Relaxed crystal structures

NaGaMo2O8 (P-3m1), relaxed in r2SCAN:
{"group": "P-3m1", "cell": {"a": 5.631, "c": 6.293}, "sites": [["Na", "1a", 0, 0, 0], ["Ga", "1b", 0, 0, 0.5], ["Mo", "2d", "1/3", "2/3", 0.2267], ["O", "2d", "1/3", "2/3", 0.9543], ["O", "6i", 0.1592, 0.8408, 0.3123]]}

RbGaMo2O8 (P-3), relaxed in r2SCAN:
{"group": "P-3", "cell": {"a": 5.482, "c": 7.676}, "sites": [["Rb", "1a", 0, 0, 0], ["Ga", "1b", 0, 0, 0.5], ["Mo", "2d", "1/3", "2/3", 0.2805], ["O", "2d", "1/3", "2/3", 0.0563], ["O", "6g", 0.2381, 0.3202, 0.3496]]}

ZnMoO4 (C2221), relaxed in r2SCAN:
{"group": "C222_1", "cell": {"a": 8.474, "b": 8.475, "c": 8.469}, "sites": [["Zn", "4b", 0, 0.2402, 0.25], ["Mo", "4a", 0.2597, 0, 0], ["O", "8c", 0.1399, 0.1099, 0.1294], ["O", "8c", 0.3797, 0.1291, 0.8901]]}
